Relaxed surfaces of LiO3CdGa (R-3m)

Miller indices refer to the conventional cell with roughly a = 3.1 Å, c = 45.6 Å. A slab's termination, or an adsorbate's site, needn't be the most stable one. Unless it was free, the lattice is the bulk crystal's, which may come from another functional.

A (0001) slab (2 Cd, 2 Ga, 2 Li and 6 O atoms), relaxed in r2SCAN+rVV10:
12
Lattice="3.0999 0 0 -1.55 2.6846 0 0 0 26.9591" pbc="T T F"
O 0 0 7.187
Ga 0 1.79 7.856
O 1.55 0.895 9.207
Cd 0 0 10.669
O 0 1.79 12.164
Li 1.55 0.895 12.776
Li 0 1.79 14.183
O 1.55 0.895 14.795
Cd 0 0 16.29
O 0 1.79 17.752
Ga 1.55 0.895 19.103
O 0 0 19.772

A (0001) slab (4 Cd, 4 Ga, 4 Li and 12 O atoms), relaxed in r2SCAN+rVV10 with the first 14 atoms held:
24
Lattice="3.0999 0 0 -1.55 2.6846 0 0 0 42.1545" pbc="T T F"
Li 1.55 0.895 12.776
Li 0 1.79 14.183
O 1.55 0.895 14.795
Cd 0 0 16.289
O 0 1.79 17.752
Ga 1.55 0.895 19.101
O 0 0 19.769
O 0 1.79 22.385
Ga 1.55 0.895 23.054
O 0 0 24.403
Cd 0 1.79 25.865
O 1.55 0.895 27.359
Li 0 0 27.971
Li 1.55 0.895 29.379
O 0 0 7.187
Ga 0 1.79 7.856
O 1.55 0.895 9.207
Cd 0 0 10.669
O 0 1.79 12.164
O 0 0 29.991
Cd 0 1.79 31.485
O 1.55 0.895 32.948
Ga 0 0 34.299
O 0 1.79 34.967
